Relaxed point defects in Mg3CdTe4 (P-43m)

Each is one defect in a periodic cell, named by the atoms that it adds and removes. Nearby atoms may have rearranged, and its site needn't be the most stable one. Unless it was free, the lattice is the bulk crystal's, which may come from another functional.

One Mg vacancy (Cd8Mg23Te32), relaxed in r2SCAN+rVV10:
63
Lattice="12.9161 0 0 0 12.9161 0 12.9161 12.9161 12.9161" pbc="T T T"
Cd 6.428 0.016 0.016
Mg 3.23 9.657 0.048
Mg 9.687 9.693 0.013
Mg 9.701 3.335 0.07
Cd 12.745 6.385 0.073
Mg 3.255 3.339 0.162
Te 8.133 1.599 1.599
Te 5.045 4.872 1.587
Te 1.637 8.011 1.608
Te 11.341 4.711 1.747
Te 8.081 8.153 1.658
Te 11.282 11.257 1.726
Te 4.731 11.361 1.662
Te 14.557 2.233 2.233
Mg 3.255 6.296 3.119
Mg 9.701 6.388 3.123
Mg 6.582 3.229 3.229
Mg 6.352 9.687 3.229
Mg 13.062 9.687 3.229
Mg 9.701 12.986 3.335
Mg 16.171 13.078 3.339
Te 14.557 4.225 4.225
Te 11.282 8.117 4.732
Te 11.341 14.664 4.711
Te 17.647 8.013 4.796
Te 8.081 11.221 4.801
Te 14.553 11.364 4.85
Te 8.133 4.859 4.859
Te 5.045 14.503 4.872
Mg 16.171 16.035 6.296
Cd 19.344 6.442 6.442
Mg 9.687 9.681 6.445
Mg 16.146 9.717 6.41
Cd 12.745 12.989 6.385
Mg 9.701 16.039 6.388
Cd 6.567 12.831 6.543
Cd 12.563 6.714 6.714
Te 14.553 14.524 8.011
Te 17.647 17.712 8.013
Te 8.09 8.069 8.069
Te 14.58 8.072 8.072
Te 11.278 11.266 8.108
Te 17.735 11.259 8.115
Te 11.282 17.648 8.117
Te 20.997 14.574 8.153
Mg 12.936 9.687 9.687
Mg 19.409 9.687 9.687
Mg 22.603 12.929 9.693
Mg 16.146 12.964 9.657
Mg 13.062 16.145 9.687
Mg 19.268 16.145 9.687
Mg 16.146 19.326 9.717
Mg 9.687 19.361 9.681
Te 20.997 17.717 11.221
Te 14.58 11.302 11.302
Te 21.006 11.305 11.305
Te 11.282 14.642 11.257
Te 11.278 21.024 11.266
Te 17.735 21.031 11.259
Te 17.647 14.578 11.361
Te 14.553 17.766 11.364
Cd 25.479 12.66 12.66
Cd 19.483 19.459 12.831
